Relaxed structures: Fm-3m ScSb(100) on P63mc InN(11-20)

2 cells of ScSb(100) on 1 of InN(11-20), with [010] along [0001]; the film is strained by +4.4% and −2.5% in the plane and −0.1% along its normal. The learned potential PET-MAD placed the film on the substrate, for up to three pairs of terminations. DFT then relaxed up to 6 Å on each side of the interface, with the rest of the substrate held and the rest of the film rigid, and the same atoms of each slab alone.

The strained slab of Fm-3m ScSb(100) alone (8 Sb and 8 Sc atoms), relaxed in r2SCAN+rVV10:
16
Lattice="5.723 0 0 0 6.1322 0 0 0 22.4" pbc="T T F"
Sb 3.361 1.54 6.69
Sb 0.5 4.606 6.69
Sc 0.5 1.54 6.963
Sc 3.361 4.606 6.963
Sc 3.36 1.537 9.678
Sc 0.499 4.603 9.678
Sb 0.499 1.537 9.798
Sb 3.36 4.603 9.798
Sb 3.359 1.533 12.624
Sb 0.498 4.599 12.624
Sc 0.498 1.533 12.718
Sc 3.36 4.599 12.718
Sc 3.36 1.536 15.444
Sc 0.498 4.603 15.444
Sb 0.5 1.535 15.738
Sb 3.361 4.601 15.738
